Relaxed structures from a DFT study of HCOOH adsorbed on Rh(111) precovered with 6.0 CO per nm²

They can include metastable forms and reference structures, such as a clean host or a free molecule. Learned potentials proposed many of the starting structures, and made any amorphous part.

A slab (C7H2O8Rh64), relaxed in rev-vdW-DF2 with the first 32 atoms held:
81
Lattice="10.7803 0 0 -5.3901 9.336 0 0 0 25" pbc="T T F"
Rh 0 1.556 6
Rh 2.695 1.556 6
Rh 5.39 1.556 6
Rh 8.085 1.556 6
Rh -1.347 3.89 6
Rh 1.347 3.89 6
Rh 4.043 3.89 6
Rh 6.738 3.89 6
Rh -2.695 6.224 6
Rh 0 6.224 6
Rh 2.695 6.224 6
Rh 5.39 6.224 6
Rh -4.043 8.558 6
Rh -1.348 8.558 6
Rh 1.348 8.558 6
Rh 4.043 8.558 6
Rh 1.347 0.778 8.2
Rh 4.043 0.778 8.2
Rh 6.738 0.778 8.2
Rh 9.433 0.778 8.2
Rh 0 3.112 8.2
Rh 2.695 3.112 8.2
Rh 5.39 3.112 8.2
Rh 8.085 3.112 8.2
Rh -1.347 5.446 8.2
Rh 1.347 5.446 8.2
Rh 4.043 5.446 8.2
Rh 6.738 5.446 8.2
Rh -2.695 7.78 8.2
Rh 0 7.78 8.2
Rh 2.695 7.78 8.2
Rh 5.39 7.78 8.2
Rh 4.042 2.329 10.347
Rh 6.736 2.328 10.349
Rh 2.686 0.003 10.36
Rh 5.384 0.002 10.366
Rh 8.085 0.001 10.364
Rh 10.776 0.004 10.362
Rh -1.344 2.332 10.369
Rh 1.342 2.331 10.367
Rh -0.005 4.674 10.367
Rh 2.687 4.674 10.365
Rh 5.385 4.685 10.382
Rh 8.08 4.675 10.363
Rh -1.345 7.002 10.362
Rh 1.344 7.002 10.361
Rh 4.048 6.994 10.382
Rh 6.732 6.995 10.38
Rh 5.375 1.626 12.511
Rh 2.717 1.545 12.584
Rh 8.044 1.547 12.578
Rh -0.007 1.574 12.58
Rh 1.328 3.885 12.649
Rh 4.037 3.865 12.581
Rh 6.729 3.867 12.58
Rh -2.71 6.212 12.58
Rh 2.691 6.207 12.58
Rh -0.012 6.275 12.565
Rh 5.382 6.268 12.615
Rh -4.057 8.564 12.586
Rh 4.04 8.563 12.593
Rh -1.346 3.887 12.659
Rh -1.35 8.561 12.671
Rh 1.331 8.557 12.661
C 2.674 0.016 14.009
C 8.093 0.016 14.002
C -2.692 4.672 14.001
C 2.677 4.668 13.997
C -0.014 3.075 14.07
C -0.003 7.766 14.079
O 5.374 5.972 14.718
H 5.384 8.366 14.777
O 2.6 0.097 15.189
O 8.154 0.104 15.182
O -0.01 2.961 15.243
O 2.762 4.721 15.177
O 7.997 4.73 15.181
O -0.004 7.64 15.251
C 5.379 6.713 15.709
O 5.383 8.015 15.718
H 5.378 6.27 16.716

A slab (C7H2O8Rh64), relaxed in rev-vdW-DF2 with the first 32 atoms held:
81
Lattice="10.7803 0 0 -5.3901 9.336 0 0 0 25" pbc="T T F"
Rh 0 1.556 6
Rh 2.695 1.556 6
Rh 5.39 1.556 6
Rh 8.085 1.556 6
Rh -1.347 3.89 6
Rh 1.347 3.89 6
Rh 4.043 3.89 6
Rh 6.738 3.89 6
Rh -2.695 6.224 6
Rh 0 6.224 6
Rh 2.695 6.224 6
Rh 5.39 6.224 6
Rh -4.043 8.558 6
Rh -1.348 8.558 6
Rh 1.348 8.558 6
Rh 4.043 8.558 6
Rh 1.347 0.778 8.2
Rh 4.043 0.778 8.2
Rh 6.738 0.778 8.2
Rh 9.433 0.778 8.2
Rh 0 3.112 8.2
Rh 2.695 3.112 8.2
Rh 5.39 3.112 8.2
Rh 8.085 3.112 8.2
Rh -1.347 5.446 8.2
Rh 1.347 5.446 8.2
Rh 4.043 5.446 8.2
Rh 6.738 5.446 8.2
Rh -2.695 7.78 8.2
Rh 0 7.78 8.2
Rh 2.695 7.78 8.2
Rh 5.39 7.78 8.2
Rh 2.69 0 10.37
Rh 5.381 0.006 10.364
Rh 10.777 0.002 10.363
Rh 1.355 2.328 10.369
Rh 4.041 2.329 10.371
Rh 6.733 2.325 10.354
Rh 9.426 2.326 10.353
Rh -0.009 4.682 10.36
Rh 2.693 4.672 10.361
Rh 5.385 4.678 10.364
Rh 8.072 4.677 10.352
Rh -4.044 7.006 10.367
Rh -1.346 7.004 10.386
Rh 1.341 7.003 10.383
Rh 4.041 7.003 10.361
Rh 2.691 9.334 10.37
Rh 8.074 1.62 12.517
Rh -1.352 3.883 12.502
Rh 5.409 1.535 12.593
Rh -0.04 1.567 12.586
Rh 2.687 1.601 12.587
Rh 1.333 3.901 12.584
Rh 6.753 3.875 12.586
Rh -2.688 6.234 12.58
Rh 0.005 6.16 12.598
Rh 5.386 6.195 12.582
Rh 2.68 6.262 12.573
Rh -1.369 8.572 12.642
Rh 4.036 3.887 12.659
Rh -4.047 8.563 12.666
Rh 1.349 8.566 12.66
Rh 4.036 8.56 12.668
C -0.002 0.041 14.049
C 5.387 0.023 14.042
C 2.643 3.126 14.019
C 5.418 4.664 14
C -2.736 7.773 14.061
C 2.716 7.761 14.063
O -0.172 6.256 14.717
O 5.369 0.096 15.225
O -0.001 0.179 15.223
O 2.535 3.111 15.201
O 5.511 4.721 15.18
O 2.692 7.624 15.24
O -2.714 7.653 15.239
H 1.261 5.247 15.825
C 0.396 5.923 15.76
H -0.784 6.965 16.784
O -0.024 6.353 16.93

A slab (C7H2O8Rh64), relaxed in rev-vdW-DF2 with the first 32 atoms held:
81
Lattice="10.7803 0 0 -5.3901 9.336 0 0 0 25" pbc="T T F"
Rh 0 1.556 6
Rh 2.695 1.556 6
Rh 5.39 1.556 6
Rh 8.085 1.556 6
Rh -1.347 3.89 6
Rh 1.347 3.89 6
Rh 4.043 3.89 6
Rh 6.738 3.89 6
Rh -2.695 6.224 6
Rh 0 6.224 6
Rh 2.695 6.224 6
Rh 5.39 6.224 6
Rh -4.043 8.558 6
Rh -1.348 8.558 6
Rh 1.348 8.558 6
Rh 4.043 8.558 6
Rh 1.347 0.778 8.2
Rh 4.043 0.778 8.2
Rh 6.738 0.778 8.2
Rh 9.433 0.778 8.2
Rh 0 3.112 8.2
Rh 2.695 3.112 8.2
Rh 5.39 3.112 8.2
Rh 8.085 3.112 8.2
Rh -1.347 5.446 8.2
Rh 1.347 5.446 8.2
Rh 4.043 5.446 8.2
Rh 6.738 5.446 8.2
Rh -2.695 7.78 8.2
Rh 0 7.78 8.2
Rh 2.695 7.78 8.2
Rh 5.39 7.78 8.2
Rh -0.004 0.008 10.361
Rh 2.686 0.005 10.358
Rh 5.384 0.014 10.391
Rh 8.083 0.004 10.366
Rh -1.345 2.336 10.369
Rh 1.343 2.335 10.364
Rh 4.046 2.323 10.366
Rh 6.734 2.325 10.364
Rh -2.698 4.673 10.364
Rh -0.004 4.676 10.37
Rh 2.687 4.671 10.365
Rh 5.386 4.674 10.354
Rh -4.039 6.997 10.356
Rh -1.342 7 10.363
Rh 1.34 7.001 10.366
Rh 4.04 6.997 10.355
Rh 5.382 6.266 12.514
Rh 2.697 1.544 12.576
Rh 8.069 1.539 12.569
Rh -0.007 1.58 12.572
Rh 5.377 1.627 12.59
Rh 4.041 3.885 12.578
Rh 6.723 3.888 12.569
Rh -2.728 6.213 12.597
Rh 2.711 6.207 12.59
Rh -0.011 6.273 12.582
Rh -4.067 8.546 12.593
Rh 4.056 8.54 12.59
Rh -1.349 3.895 12.669
Rh 1.332 3.892 12.661
Rh 1.346 8.545 12.656
Rh -1.355 8.551 12.652
C 2.645 0.005 13.961
C 2.726 4.672 14.002
C 8.052 4.679 14.003
C 2.731 9.335 13.994
C -0.015 3.094 14.073
C -0.001 7.771 14.069
O 5.647 1.928 14.726
O 2.594 0.091 15.159
O 8.203 0.081 15.174
O -0.01 2.967 15.246
O 2.834 4.701 15.182
O 7.919 4.694 15.181
O -0.013 7.695 15.249
H 3.899 0.81 16.028
C 5.533 1.839 15.952
O 4.586 1.238 16.617
H 6.283 2.305 16.612

A slab (C7H2O8Rh64), relaxed in rev-vdW-DF2 with the first 32 atoms held:
81
Lattice="10.7803 0 0 -5.3901 9.336 0 0 0 25" pbc="T T F"
Rh 0 1.556 6
Rh 2.695 1.556 6
Rh 5.39 1.556 6
Rh 8.085 1.556 6
Rh -1.347 3.89 6
Rh 1.347 3.89 6
Rh 4.043 3.89 6
Rh 6.738 3.89 6
Rh -2.695 6.224 6
Rh 0 6.224 6
Rh 2.695 6.224 6
Rh 5.39 6.224 6
Rh -4.043 8.558 6
Rh -1.348 8.558 6
Rh 1.348 8.558 6
Rh 4.043 8.558 6
Rh 1.347 0.778 8.2
Rh 4.043 0.778 8.2
Rh 6.738 0.778 8.2
Rh 9.433 0.778 8.2
Rh 0 3.112 8.2
Rh 2.695 3.112 8.2
Rh 5.39 3.112 8.2
Rh 8.085 3.112 8.2
Rh -1.347 5.446 8.2
Rh 1.347 5.446 8.2
Rh 4.043 5.446 8.2
Rh 6.738 5.446 8.2
Rh -2.695 7.78 8.2
Rh 0 7.78 8.2
Rh 2.695 7.78 8.2
Rh 5.39 7.78 8.2
Rh -0.005 0.007 10.361
Rh 2.685 0.005 10.36
Rh 5.383 0.01 10.387
Rh 8.082 0.003 10.364
Rh -1.346 2.335 10.367
Rh 1.344 2.335 10.365
Rh 4.045 2.324 10.368
Rh 6.731 2.323 10.37
Rh -2.697 4.674 10.361
Rh -0.004 4.675 10.37
Rh 2.687 4.671 10.366
Rh 5.385 4.674 10.355
Rh -1.342 7 10.364
Rh 1.34 7 10.366
Rh 4.039 6.997 10.356
Rh 6.74 6.996 10.356
Rh 5.379 6.264 12.514
Rh 2.695 1.538 12.576
Rh 8.067 1.543 12.569
Rh -0.007 1.58 12.572
Rh 5.386 1.634 12.595
Rh 4.043 3.886 12.582
Rh 6.721 3.888 12.571
Rh -2.729 6.213 12.597
Rh 2.709 6.207 12.591
Rh -0.013 6.273 12.584
Rh -4.071 8.547 12.589
Rh 1.342 8.545 12.649
Rh 4.052 8.542 12.595
Rh -1.35 3.893 12.666
Rh 1.331 3.891 12.661
Rh -1.365 8.547 12.651
C 8.113 0.012 13.985
C 2.725 4.668 14.003
C 8.035 4.673 13.995
C -2.742 9.335 13.998
C -0.013 3.096 14.072
C -0.01 7.767 14.066
O 5.209 1.524 14.724
O 2.572 0.065 15.181
O 8.172 0.103 15.169
O -0.015 2.969 15.245
O 2.831 4.701 15.183
O 7.918 4.688 15.178
O -0.017 7.702 15.247
C 5.815 1.889 15.736
H 6.675 2.576 15.749
H 4.701 0.854 16.84
O 5.457 1.479 16.933

A slab (C7H2O8Rh64), relaxed in rev-vdW-DF2 with the first 32 atoms held:
81
Lattice="10.7803 0 0 -5.3901 9.336 0 0 0 25" pbc="T T F"
Rh 0 1.556 6
Rh 2.695 1.556 6
Rh 5.39 1.556 6
Rh 8.085 1.556 6
Rh -1.347 3.89 6
Rh 1.347 3.89 6
Rh 4.043 3.89 6
Rh 6.738 3.89 6
Rh -2.695 6.224 6
Rh 0 6.224 6
Rh 2.695 6.224 6
Rh 5.39 6.224 6
Rh -4.043 8.558 6
Rh -1.348 8.558 6
Rh 1.348 8.558 6
Rh 4.043 8.558 6
Rh 1.347 0.778 8.2
Rh 4.043 0.778 8.2
Rh 6.738 0.778 8.2
Rh 9.433 0.778 8.2
Rh 0 3.112 8.2
Rh 2.695 3.112 8.2
Rh 5.39 3.112 8.2
Rh 8.085 3.112 8.2
Rh -1.347 5.446 8.2
Rh 1.347 5.446 8.2
Rh 4.043 5.446 8.2
Rh 6.738 5.446 8.2
Rh -2.695 7.78 8.2
Rh 0 7.78 8.2
Rh 2.695 7.78 8.2
Rh 5.39 7.78 8.2
Rh -0.004 0.007 10.361
Rh 2.687 0.005 10.361
Rh 5.383 0.011 10.391
Rh 8.082 0.002 10.364
Rh -1.346 2.335 10.368
Rh 1.344 2.335 10.366
Rh 4.046 2.324 10.368
Rh 6.732 2.322 10.367
Rh -2.696 4.674 10.358
Rh -0.003 4.676 10.368
Rh 2.687 4.671 10.366
Rh 5.383 4.676 10.352
Rh -4.04 6.996 10.357
Rh -1.342 7 10.364
Rh 1.34 7.001 10.366
Rh 4.039 6.997 10.355
Rh 5.378 6.264 12.513
Rh 2.697 1.538 12.577
Rh 8.068 1.539 12.572
Rh -0.006 1.578 12.572
Rh 5.389 1.637 12.601
Rh 4.042 3.886 12.582
Rh 6.718 3.885 12.557
Rh -2.729 6.21 12.605
Rh 2.709 6.206 12.59
Rh -0.012 6.271 12.58
Rh -4.069 8.545 12.586
Rh 4.053 8.541 12.592
Rh -1.349 3.891 12.661
Rh 1.331 3.89 12.661
Rh -1.364 8.545 12.656
Rh 1.343 8.544 12.651
C 2.653 0.001 14.001
C 8.112 0.009 13.992
C 2.723 4.668 14.004
C 8.023 4.662 13.966
C -0.016 3.095 14.072
C -0.002 7.766 14.069
O 5.271 1.568 14.75
O 2.561 0.063 15.18
O 8.184 0.086 15.173
O -0.02 2.972 15.245
O 7.872 4.623 15.156
O 2.829 4.704 15.184
O -0.007 7.68 15.247
H 6.793 3.249 15.788
C 5.527 1.773 15.937
O 6.331 2.668 16.45
H 5.044 1.16 16.715
